Relaxed structures: P63/mmc TaS2(0001) on Fddd TiSi2(111)

7 cells of TaS2(0001) on 3 of TiSi2(111), with [1-100] along [01-1]; the film is strained by +3.2% and −2.2% in the plane and −0.5% along its normal. The learned potential PET-MAD placed the film on the substrate, for up to three pairs of terminations. DFT then relaxed up to 6 Å on each side of the interface, with the rest of the substrate held and the rest of the film rigid, and the same atoms of each slab alone.

The interface (28 S, 48 Si, 14 Ta and 24 Ti atoms), relaxed in r2SCAN+rVV10:
114
Lattice="-3.557 4.729 0 -10.7125 -4.729 0 0 0 38.4" pbc="T T F"
Si -11.875 -0.76 6.64
Si -7.118 -0.76 6.64
Si -2.362 -0.76 6.64
Si -10.578 -2.696 7.218
Si -9.378 2.034 7.218
Si -4.622 2.034 7.218
Ti -9.451 -0.42 7.563
Ti -4.694 -0.42 7.563
Ti -3.495 4.31 7.563
Ti -8.276 -3.191 8.363
Ti -7.077 1.538 8.363
Ti -2.32 1.538 8.363
Si -11.788 -0.974 8.975
Si -7.031 -0.974 8.975
Si -2.275 -0.974 8.975
Si -10.624 -3.79 9.705
Si -9.424 0.939 9.705
Si -4.668 0.939 9.705
Si -9.494 -1.561 9.977
Si -4.738 -1.561 9.977
Si -3.538 3.168 9.977
Si -11.896 0.415 10.951
Si -7.139 0.415 10.951
Si -2.382 0.415 10.951
Ti -11.838 -2.147 11.261
Ti -7.081 -2.147 11.261
Ti -5.882 2.582 11.261
Ti -9.471 -0.218 12.168
Ti -4.715 -0.218 12.168
Ti -3.515 4.511 12.168
Si -9.451 -2.74 12.492
Si -8.251 1.989 12.492
Si -3.495 1.989 12.492
Si -11.829 -0.826 13.421
Si -7.072 -0.826 13.421
Si -2.316 -0.826 13.421
Si -10.692 1.402 13.702
Si -5.935 1.402 13.702
Si -1.179 1.402 13.702
Si -9.513 -1.414 14.631
Si -4.756 -1.414 14.631
Si -3.557 3.315 14.631
Ti -9.492 -3.936 14.955
Ti -8.293 0.793 14.955
Ti -3.536 0.793 14.955
Ti -11.888 -2.025 15.868
Ti -7.135 -2.02 15.88
Ti -5.934 2.698 15.863
Si -1.138 0.157 16.138
Si -10.654 0.169 16.192
Si -5.905 0.164 16.165
Si -9.488 -2.606 17.161
Si -8.288 2.137 17.154
Si -3.538 2.137 17.156
Si -13.081 -0.428 17.448
Si -3.562 -0.392 17.412
Si -8.344 -0.388 17.454
Si -1.221 1.483 18.118
Si -10.699 1.533 18.227
Si -5.925 1.523 18.174
Ti -10.734 -1.028 18.83
Ti -5.931 -0.976 18.806
Ti -4.731 3.71 18.832
Ti -9.524 -3.837 19.535
Ti -3.519 0.861 19.601
Ti -8.346 0.868 19.681
Si -7.108 3.081 19.8
Si -8.273 -1.671 19.92
Si -11.783 -3.239 20.435
Si -2.649 3.233 20.412
Si -5.855 1.19 20.6
Si -10.751 1.018 20.66
S -2.678 -0.159 22.716
S -3.131 3.234 22.741
S -10.79 -2.889 22.756
S -5.182 -2.237 22.798
S -8.232 -0.829 22.781
S -11.259 0.514 22.837
S -5.718 1.179 22.853
Ta -8.919 -2.629 24.339
Ta -11.941 -1.349 24.325
Ta -6.35 -0.695 24.348
Ta -0.794 0.068 24.291
Ta -3.765 1.388 24.317
Ta -6.874 2.801 24.348
Ta -9.379 0.717 24.395
S -5.683 1.183 25.827
S -3.147 3.224 25.813
S -10.794 -2.895 25.865
S -5.173 -2.212 25.914
S -8.225 -0.868 25.898
S -2.636 -0.15 25.874
S -11.319 0.483 25.851
S -7.13 -2.424 28.832
S -10.185 -1.073 28.832
S -4.578 -0.397 28.832
S -13.24 0.278 28.832
S -7.633 0.954 28.832
S -2.025 1.63 28.832
S -5.08 2.981 28.832
Ta -9.019 -2.642 30.372
Ta -12.073 -1.291 30.372
Ta -6.466 -0.615 30.372
Ta -0.859 0.06 30.372
Ta -9.521 0.736 30.372
Ta -3.914 1.412 30.372
Ta -6.968 2.763 30.372
S -7.129 -2.425 31.926
S -10.184 -1.073 31.926
S -4.576 -0.398 31.926
S -13.238 0.278 31.926
S -7.631 0.953 31.926
S -2.024 1.629 31.926
S -5.078 2.98 31.926

The strained slab of P63/mmc TaS2(0001) alone (28 S and 14 Ta atoms), relaxed in r2SCAN+rVV10:
42
Lattice="-3.557 4.729 0 -10.7125 -4.729 0 0 0 22.4" pbc="T T F"
S -10.852 -3.017 6.617
S -8.299 -0.99 6.617
S -2.692 -0.314 6.617
S -11.354 0.361 6.617
S -5.747 1.037 6.617
S -8.802 2.388 6.617
S -3.194 3.064 6.617
Ta -8.97 -2.794 8.169
Ta -12.025 -1.443 8.169
Ta -6.418 -0.767 8.169
Ta -0.811 -0.092 8.169
Ta -9.473 0.584 8.169
Ta -3.865 1.26 8.169
Ta -6.92 2.611 8.169
S -10.853 -3.013 9.713
S -8.3 -0.986 9.713
S -2.693 -0.311 9.713
S -11.355 0.365 9.713
S -5.747 1.04 9.713
S -8.802 2.392 9.713
S -3.195 3.067 9.713
S -7.171 -2.525 12.693
S -10.225 -1.174 12.693
S -4.618 -0.499 12.693
S -13.28 0.177 12.693
S -7.673 0.853 12.693
S -2.065 1.528 12.693
S -5.12 2.879 12.693
Ta -9.059 -2.743 14.233
Ta -12.114 -1.392 14.233
Ta -6.506 -0.717 14.233
Ta -0.899 -0.041 14.233
Ta -9.561 0.634 14.233
Ta -3.954 1.31 14.233
Ta -7.009 2.661 14.233
S -7.169 -2.526 15.786
S -10.224 -1.175 15.786
S -4.616 -0.499 15.786
S -13.278 0.176 15.786
S -7.671 0.852 15.786
S -2.064 1.527 15.786
S -5.119 2.878 15.786
